Relaxed structures from a DFT study of interstitial Al at the Frank partial of vacancy type in Si (Fd-3m)

They can include metastable forms and reference structures, such as a clean host or a free molecule. Learned potentials proposed many of the starting structures, and made any amorphous part.

The defect in the dipole's cell (AlSi616, net moment 1 μB), relaxed in r2SCAN:
617
Lattice="21.269 -20.057 -2.2998 19.0102 20.057 1.6686 0 0 15.3992" pbc="T T T"
Si 36.316 -2.802 -0.571
Si 31.861 -7.065 -0.539
Si 34.05 -6.081 -0.541
Si 34.086 -3.696 -0.536
Si 29.451 -3.538 -0.507
Si 36.488 -0.415 -0.547
Si 23.004 -11.059 -0.359
Si 29.711 -10.604 -0.44
Si 25.226 -10.215 -0.39
Si 25.232 -7.879 -0.393
Si 20.742 -7.288 -0.358
Si 27.408 -6.952 -0.433
Si 20.736 -4.98 -0.362
Si 27.397 -4.637 -0.413
Si 22.94 -4.206 -0.376
Al 29.038 -1.167 -0.433
Si 18.6 -1.135 -0.385
Si 18.444 -17.278 -0.307
Si 20.712 -16.526 -0.323
Si 20.733 -14.18 -0.325
Si 22.985 -13.402 -0.349
Si 16.203 -13.299 -0.285
Si 16.208 -10.94 -0.283
Si 18.488 -10.328 -0.321
Si 18.503 -8.011 -0.334
Si 14.018 -6.875 -0.288
Si 14.036 -4.542 -0.328
Si 16.341 -4.167 -0.347
Si 22.813 -1.92 -0.349
Si 24.936 -1.094 -0.311
Si 11.758 -9.702 -0.185
Si 11.728 -7.316 -0.155
Si 24.875 1.17 -0.214
Si 7.354 -6.041 -0.077
Si 27.154 1.448 -0.087
Si 7.39 -3.627 -0.033
Si 9.661 -2.881 -0.041
Si 0.581 0.393 0.049
Si 2.826 -0.377 0.062
Si 7.313 0.442 0.141
Si 9.546 -0.347 0.246
Si 31.07 0.581 1.09
Si 13.179 -1.367 1.27
Si 30.742 -6.386 1.417
Si 30.756 -3.988 1.382
Si 32.922 -2.877 1.353
Si 15.457 -1.136 1.422
Si 33.176 -0.433 1.372
Si 39.771 -0.381 1.369
Si 37.552 0.397 1.385
Si 30.671 3.022 1.387
Si 32.938 3.695 1.392
Si 32.945 6.107 1.422
Si 26.367 -13.264 1.549
Si 26.391 -10.892 1.534
Si 28.577 -9.902 1.499
Si 28.609 -7.522 1.489
Si 24.112 -7.152 1.541
Si 26.295 -3.896 1.521
Si 19.637 -1.916 1.536
Si 15.425 1.129 1.522
Si 28.543 7.392 1.494
Si 28.515 9.771 1.525
Si 21.864 -17.285 1.603
Si 24.12 -16.489 1.588
Si 17.324 -14.115 1.636
Si 24.138 -14.129 1.575
Si 19.599 -13.419 1.607
Si 19.62 -11.081 1.602
Si 21.872 -10.319 1.573
Si 15.111 -10.084 1.649
Si 21.888 -7.987 1.567
Si 15.109 -7.741 1.631
Si 17.399 -7.235 1.594
Si 17.421 -4.938 1.577
Si 24.107 -4.823 1.55
Si 19.641 -4.222 1.566
Si 12.965 -3.652 1.595
Si 26.097 -1.59 1.635
Si 21.788 -1.147 1.576
Si 21.725 1.154 1.635
Si 17.531 1.951 1.587
Si 23.943 4.192 1.631
Si 26.239 4.596 1.627
Si 26.258 6.927 1.602
Si 21.777 8.047 1.643
Si 24.073 10.992 1.616
Si 24.09 13.352 1.633
Si 12.838 -10.633 1.722
Si 23.874 1.916 1.706
Si 17.352 4.229 1.67
Si 12.768 4.42 1.737
Si 19.55 5.01 1.652
Si 19.54 7.316 1.67
Si 14.985 7.805 1.715
Si 15.019 10.163 1.726
Si 21.794 10.365 1.65
Si 17.245 11.042 1.693
Si 17.278 13.394 1.702
Si 19.532 14.19 1.676
Si 19.566 16.54 1.692
Si 21.838 17.297 1.677
Si 8.409 -6.981 1.831
Si 10.655 -6.36 1.794
Si 10.661 -3.943 1.842
Si 27.771 0.077 1.812
Si 12.796 6.797 1.757
Si 10.563 10.589 1.777
Si 3.976 -3.544 1.926
Si 6.246 -2.793 1.909
Si 10.688 3.144 1.937
Si 6.229 3.66 1.946
Si 6.237 6.052 1.918
Si 8.416 7.05 1.884
Si 6.197 -0.383 2.042
Si 3.961 0.411 2.001
Si 3.993 2.802 1.96
Si 10.56 0.679 2.227
Si 29.828 -0.642 2.792
Si 12.6 -0.122 3.137
Si 29.609 -3.139 3.239
Si 31.873 -7.094 3.336
Si 34.041 -6.062 3.295
Si 34.052 -3.663 3.279
Si 36.292 -2.795 3.27
Si 36.405 -0.401 3.289
Si 34.204 0.419 3.303
Si 34.055 2.833 3.317
Si 36.318 3.579 3.296
Si 29.633 4.024 3.341
Si 29.713 -10.613 3.419
Si 27.478 -6.799 3.418
Si 27.514 -4.415 3.423
Si 16.464 -1.898 3.36
Si 18.609 -1.135 3.449
Si 14.209 1.584 3.438
Si 29.622 6.433 3.39
Si 31.873 7.037 3.362
Si 20.716 -16.52 3.533
Si 20.741 -14.17 3.529
Si 22.996 -13.383 3.503
Si 23.025 -11.032 3.493
Si 18.477 -10.339 3.531
Si 25.254 -10.162 3.462
Si 18.492 -8.021 3.518
Si 25.286 -7.803 3.458
Si 20.73 -7.298 3.495
Si 20.722 -4.991 3.492
Si 14.036 -4.542 3.521
Si 16.342 -4.166 3.501
Si 22.921 -4.219 3.48
Si 22.771 -1.936 3.516
Si 18.552 1.164 3.503
Si 20.696 1.937 3.548
Si 27.331 3.668 3.524
Si 25.166 7.79 3.529
Si 25.165 10.133 3.531
Si 27.437 10.692 3.465
Si 18.446 -17.274 3.551
Si 16.184 -13.316 3.567
Si 16.196 -10.954 3.568
Si 14.018 -6.875 3.561
Si 24.887 -1.127 3.563
Si 24.887 1.141 3.635
Si 13.966 3.869 3.636
Si 20.646 4.244 3.568
Si 16.154 4.822 3.604
Si 22.861 4.967 3.554
Si 16.151 7.148 3.63
Si 22.881 7.266 3.559
Si 18.375 7.999 3.599
Si 18.396 10.331 3.612
Si 20.648 11.106 3.58
Si 20.678 13.444 3.595
Si 16.141 14.127 3.64
Si 22.953 14.152 3.566
Si 18.43 17.3 3.63
Si 11.757 -9.705 3.663
Si 11.728 -7.318 3.693
Si 27.179 1.353 3.742
Si 11.662 7.488 3.697
Si 11.699 9.876 3.7
Si 13.883 10.869 3.666
Si 13.918 13.24 3.674
Si 16.176 16.489 3.65
Si 7.352 -6.034 3.769
Si 7.389 -3.622 3.816
Si 9.66 -2.879 3.809
Si 9.556 6.319 3.809
Si 2.846 -0.378 3.93
Si 0.611 0.396 3.93
Si 7.363 2.876 3.875
Si 9.545 3.89 3.857
Si 7.31 0.442 3.995
Si 9.546 -0.346 4.098
Si 30.769 0.382 4.883
Si 13.187 -1.367 5.117
Si 32.993 -0.421 5.132
Si 30.718 -6.317 5.236
Si 30.735 -3.876 5.19
Si 32.919 -2.863 5.199
Si 39.734 -0.38 5.214
Si 37.499 0.398 5.222
Si 30.626 2.925 5.21
Si 32.893 3.668 5.244
Si 28.574 -9.881 5.343
Si 28.612 -7.49 5.333
Si 15.466 -1.136 5.266
Si 32.919 6.086 5.275
Si 28.545 7.38 5.332
Si 24.117 -16.488 5.44
Si 24.138 -14.126 5.426
Si 26.366 -13.257 5.398
Si 26.394 -10.881 5.383
Si 21.873 -10.315 5.422
Si 21.893 -7.983 5.414
Si 17.392 -7.24 5.445
Si 24.12 -7.138 5.387
Si 17.414 -4.943 5.428
Si 24.122 -4.81 5.393
Si 19.631 -4.226 5.418
Si 26.313 -3.861 5.368
Si 12.966 -3.652 5.444
Si 19.608 -1.92 5.388
Si 21.749 -1.15 5.431
Si 15.422 1.128 5.359
Si 17.527 1.95 5.416
Si 26.248 4.571 5.443
Si 26.26 6.91 5.435
Si 28.515 9.764 5.37
Si 21.858 -17.286 5.458
Si 17.312 -14.122 5.486
Si 19.59 -13.422 5.457
Si 19.618 -11.083 5.451
Si 15.104 -10.09 5.5
Si 15.103 -7.746 5.482
Si 26.074 -1.57 5.505
Si 21.71 1.151 5.475
Si 23.858 1.912 5.534
Si 17.35 4.228 5.514
Si 23.944 4.188 5.469
Si 19.546 5.01 5.494
Si 19.538 7.317 5.514
Si 21.773 8.049 5.485
Si 21.792 10.367 5.496
Si 17.248 11.04 5.548
Si 24.07 10.999 5.459
Si 24.088 13.357 5.48
Si 19.536 14.188 5.531
Si 21.842 17.296 5.533
Si 12.83 -10.637 5.572
Si 10.655 -6.36 5.643
Si 12.769 4.42 5.589
Si 12.797 6.797 5.61
Si 14.988 7.801 5.57
Si 15.022 10.158 5.584
Si 10.569 10.569 5.645
Si 17.283 13.391 5.56
Si 19.571 16.537 5.55
Si 8.407 -6.973 5.674
Si 10.662 -3.943 5.691
Si 8.417 7.044 5.74
Si 3.977 -3.545 5.78
Si 6.247 -2.795 5.763
Si 27.693 0.137 5.774
Si 3.993 2.801 5.815
Si 10.691 3.144 5.788
Si 6.228 3.658 5.799
Si 6.237 6.049 5.772
Si 6.201 -0.384 5.902
Si 3.966 0.41 5.867
Si 10.569 0.679 6.077
Si 29.714 -0.647 6.752
Si 12.611 -0.121 6.986
Si 34.032 -6.044 7.142
Si 34.04 -3.646 7.135
Si 29.588 -3.121 7.102
Si 36.276 -2.787 7.12
Si 36.311 -0.392 7.113
Si 34.07 0.409 7.106
Si 36.294 3.57 7.146
Si 31.851 -7.04 7.168
Si 16.458 -1.9 7.215
Si 34.021 2.826 7.163
Si 29.61 3.998 7.166
Si 29.612 6.419 7.228
Si 31.86 7.031 7.213
Si 23.022 -11.032 7.342
Si 29.712 -10.597 7.261
Si 25.252 -10.159 7.311
Si 25.287 -7.799 7.305
Si 20.731 -7.299 7.342
Si 27.477 -6.791 7.268
Si 20.725 -4.993 7.339
Si 27.509 -4.409 7.275
Si 22.926 -4.216 7.325
Si 18.601 -1.136 7.309
Si 18.52 1.162 7.341
Si 14.226 1.583 7.288
Si 27.432 10.705 7.301
Si 18.418 -17.28 7.403
Si 20.699 -16.527 7.382
Si 20.731 -14.176 7.379
Si 22.99 -13.385 7.353
Si 16.175 -13.32 7.418
Si 16.192 -10.957 7.418
Si 18.474 -10.341 7.38
Si 18.492 -8.022 7.366
Si 14.015 -6.876 7.411
Si 14.033 -4.543 7.371
Si 16.338 -4.168 7.351
Si 22.737 -1.937 7.365
Si 24.839 -1.111 7.407
Si 20.655 1.939 7.372
Si 27.304 3.699 7.377
Si 20.637 4.245 7.41
Si 22.851 4.971 7.387
Si 22.874 7.27 7.399
Si 25.157 7.798 7.355
Si 25.161 10.139 7.368
Si 20.651 11.103 7.432
Si 20.68 13.441 7.448
Si 22.955 14.15 7.418
Si 11.753 -9.703 7.513
Si 11.726 -7.317 7.543
Si 24.811 1.155 7.494
Si 13.971 3.865 7.486
Si 16.159 4.815 7.455
Si 16.157 7.141 7.481
Si 18.38 7.995 7.45
Si 18.4 10.327 7.464
Si 13.88 10.881 7.514
Si 13.909 13.26 7.518
Si 16.136 14.134 7.489
Si 16.157 16.497 7.495
Si 18.416 17.301 7.478
Si 7.355 -6.04 7.622
Si 27.085 1.404 7.629
Si 11.666 7.483 7.555
Si 11.705 9.869 7.562
Si 7.392 -3.627 7.667
Si 9.663 -2.881 7.659
Si 7.367 2.875 7.726
Si 9.548 3.888 7.709
Si 9.559 6.316 7.662
Si 2.82 -0.379 7.782
Si 0.57 0.394 7.781
Si 7.322 0.441 7.846
Si 9.555 -0.347 7.948
Si 30.693 0.403 8.775
Si 13.184 -1.366 8.97
Si 32.919 -0.418 9.004
Si 30.708 -6.303 9.095
Si 30.713 -3.857 9.059
Si 32.898 -2.861 9.062
Si 15.463 -1.136 9.121
Si 39.67 -0.378 9.063
Si 37.401 0.391 9.074
Si 30.593 2.951 9.062
Si 32.871 3.664 9.096
Si 32.909 6.084 9.128
Si 28.523 7.418 9.149
Si 26.367 -13.256 9.245
Si 26.394 -10.879 9.23
Si 28.574 -9.88 9.19
Si 28.61 -7.488 9.182
Si 24.119 -7.137 9.235
Si 24.121 -4.808 9.243
Si 26.31 -3.851 9.22
Si 19.61 -1.922 9.248
Si 15.434 1.128 9.217
Si 28.504 9.788 9.203
Si 21.86 -17.287 9.299
Si 24.118 -16.487 9.285
Si 17.3 -14.131 9.338
Si 24.139 -14.125 9.272
Si 19.582 -13.427 9.307
Si 19.614 -11.087 9.3
Si 21.87 -10.317 9.27
Si 15.103 -10.089 9.349
Si 21.891 -7.984 9.263
Si 15.103 -7.746 9.331
Si 17.392 -7.24 9.293
Si 17.414 -4.943 9.277
Si 19.631 -4.227 9.265
Si 12.966 -3.651 9.295
Si 26.036 -1.562 9.334
Si 21.752 -1.148 9.296
Si 21.624 1.15 9.31
Si 17.542 1.949 9.28
Si 23.912 4.206 9.315
Si 26.204 4.628 9.27
Si 19.551 5.007 9.347
Si 26.237 6.952 9.272
Si 21.778 8.044 9.336
Si 21.795 10.363 9.347
Si 24.074 10.991 9.309
Si 24.091 13.351 9.33
Si 12.83 -10.636 9.422
Si 23.743 1.936 9.353
Si 17.354 4.226 9.367
Si 12.774 4.413 9.44
Si 19.542 7.313 9.367
Si 14.99 7.8 9.416
Si 15.023 10.159 9.427
Si 17.248 11.042 9.396
Si 17.278 13.395 9.408
Si 19.533 14.189 9.381
Si 19.562 16.539 9.398
Si 21.835 17.296 9.382
Si 8.409 -6.981 9.53
Si 10.656 -6.36 9.493
Si 10.662 -3.944 9.542
Si 12.803 6.788 9.461
Si 10.559 10.605 9.483
Si 3.978 -3.549 9.626
Si 6.248 -2.797 9.61
Si 27.613 0.168 9.61
Si 10.694 3.139 9.637
Si 6.231 3.662 9.646
Si 6.239 6.055 9.619
Si 8.417 7.055 9.585
Si 6.204 -0.386 9.744
Si 3.971 0.41 9.704
Si 3.996 2.803 9.661
Si 10.57 0.677 9.928
Si 29.613 -0.589 10.63
Si 12.611 -0.12 10.839
Si 31.849 -7.067 11.009
Si 34.029 -6.073 10.982
Si 34.041 -3.685 10.976
Si 29.574 -3.094 10.987
Si 36.263 -2.794 10.976
Si 36.22 -0.396 10.997
Si 33.929 0.399 11.035
Si 33.984 2.816 11.026
Si 36.272 3.559 11.001
Si 29.549 4.122 10.957
Si 29.579 6.497 11.046
Si 29.712 -10.611 11.103
Si 27.476 -6.796 11.117
Si 27.511 -4.412 11.123
Si 16.457 -1.898 11.068
Si 14.227 1.582 11.141
Si 31.85 7.033 11.063
Si 18.437 -17.28 11.241
Si 20.709 -16.523 11.225
Si 20.737 -14.173 11.224
Si 22.993 -13.384 11.199
Si 23.023 -11.032 11.19
Si 18.47 -10.346 11.229
Si 25.252 -10.161 11.159
Si 18.488 -8.026 11.215
Si 25.286 -7.801 11.152
Si 20.727 -7.302 11.19
Si 20.719 -4.995 11.188
Si 14.036 -4.542 11.221
Si 16.341 -4.166 11.202
Si 22.919 -4.222 11.174
Si 22.757 -1.942 11.23
Si 18.6 -1.134 11.164
Si 18.537 1.165 11.214
Si 27.253 3.786 11.194
Si 25.161 7.798 11.22
Si 25.163 10.138 11.226
Si 27.435 10.694 11.16
Si 16.162 -13.33 11.267
Si 16.186 -10.964 11.266
Si 14.017 -6.874 11.261
Si 24.867 -1.114 11.274
Si 24.647 1.151 11.302
Si 26.862 1.527 11.342
Si 20.676 1.94 11.261
Si 13.974 3.864 11.338
Si 20.64 4.246 11.269
Si 16.161 4.817 11.306
Si 22.853 4.974 11.253
Si 16.157 7.144 11.331
Si 22.877 7.272 11.259
Si 18.382 7.994 11.3
Si 18.4 10.327 11.312
Si 20.653 11.1 11.281
Si 20.681 13.439 11.295
Si 16.128 14.138 11.336
Si 22.957 14.146 11.267
Si 16.147 16.504 11.344
Si 18.406 17.301 11.327
Si 11.755 -9.701 11.363
Si 11.727 -7.315 11.393
Si 11.664 7.488 11.394
Si 11.699 9.877 11.395
Si 13.88 10.877 11.355
Si 13.905 13.252 11.356
Si 7.355 -6.042 11.473
Si 7.391 -3.628 11.517
Si 9.662 -2.882 11.509
Si 9.559 6.317 11.505
Si 2.827 -0.38 11.61
Si 0.582 0.394 11.597
Si 7.367 2.874 11.572
Si 9.548 3.888 11.554
Si 7.318 0.44 11.692
Si 9.551 -0.348 11.797
Si 29.836 0.782 12.61
Si 13.183 -1.366 12.821
Si 30.711 -6.33 12.933
Si 30.711 -3.897 12.921
Si 32.95 -2.966 12.946
Si 39.718 -0.381 12.877
Si 37.474 0.391 12.875
Si 30.464 3.12 12.853
Si 32.822 3.629 12.948
Si 28.576 -9.9 13.032
Si 28.606 -7.518 13.027
Si 15.462 -1.137 12.974
Si 32.89 6.064 12.98
Si 28.535 7.397 13.032
Si 21.861 -17.287 13.147
Si 24.119 -16.491 13.133
Si 24.137 -14.13 13.121
Si 26.366 -13.265 13.092
Si 19.619 -11.082 13.147
Si 26.39 -10.892 13.077
Si 21.873 -10.315 13.118
Si 21.894 -7.98 13.109
Si 17.397 -7.236 13.143
Si 24.122 -7.137 13.083
Si 17.418 -4.939 13.128
Si 24.125 -4.801 13.087
Si 19.636 -4.223 13.117
Si 26.327 -3.86 13.071
Si 12.966 -3.651 13.145
Si 19.613 -1.918 13.099
Si 21.756 -1.143 13.147
Si 33.117 -0.592 13.098
Si 15.431 1.128 13.072
Si 17.537 1.95 13.138
Si 26.246 6.944 13.144
Si 28.511 9.774 13.07
Si 17.315 -14.124 13.18
Si 19.592 -13.422 13.152
Si 15.109 -10.084 13.198
Si 15.107 -7.741 13.18
Si 26.173 -1.534 13.167
Si 21.677 1.158 13.203
Si 17.354 4.228 13.22
Si 23.929 4.204 13.177
Si 26.226 4.617 13.16
Si 19.552 5.008 13.203
Si 19.542 7.315 13.219
Si 21.779 8.045 13.193
Si 21.795 10.364 13.2
Si 17.247 11.041 13.242
Si 24.074 10.991 13.165
Si 24.091 13.351 13.182
Si 19.533 14.187 13.226
Si 19.565 16.537 13.24
Si 21.837 17.294 13.226
Si 12.836 -10.628 13.271
Si 10.656 -6.361 13.344
Si 27.623 0.413 13.28
Si 23.812 1.933 13.273
Si 12.771 4.419 13.287
Si 12.799 6.796 13.306
Si 14.988 7.804 13.264
Si 15.02 10.163 13.274
Si 10.559 10.587 13.325
Si 17.278 13.393 13.251
Si 8.409 -6.981 13.381
Si 10.662 -3.944 13.392
Si 8.416 7.045 13.429
Si 3.977 -3.547 13.475
Si 6.247 -2.797 13.459
Si 3.962 0.409 13.546
Si 3.994 2.8 13.507
Si 10.691 3.144 13.486
Si 6.229 3.658 13.493
Si 6.237 6.049 13.465
Si 6.198 -0.385 13.59
Si 10.566 0.679 13.777
Si 31.12 -0.176 14.24
Si 12.606 -0.119 14.688
Si 34.028 2.793 14.849
Si 36.293 3.565 14.835
Si 16.457 -1.899 14.919
Si 34.309 0.372 14.881
Si 29.599 4.069 14.901
Si 29.611 6.462 14.945
Si 31.866 7.043 14.916
Si 14.22 1.584 14.991
Si 27.437 10.693 15.015
Si 18.537 1.165 15.068
Si 20.675 1.94 15.122
Si 27.3 3.749 15.092
Si 20.645 4.246 15.123
Si 22.86 4.97 15.11
Si 22.879 7.268 15.114
Si 25.165 7.792 15.083
Si 25.165 10.134 15.082
Si 20.65 11.103 15.132
Si 20.679 13.441 15.144
Si 22.955 14.148 15.116
Si 13.969 3.868 15.187
Si 16.157 4.82 15.156
Si 16.154 7.146 15.18
Si 11.662 7.489 15.244
Si 18.379 7.997 15.15
Si 11.699 9.877 15.244
Si 18.398 10.329 15.161
Si 13.878 10.881 15.207
Si 13.906 13.256 15.209
Si 16.133 14.131 15.181
Si 16.161 16.494 15.186
Si 18.417 17.3 15.169
Si 7.364 2.876 15.422
Si 9.545 3.891 15.405
Si 9.557 6.319 15.356
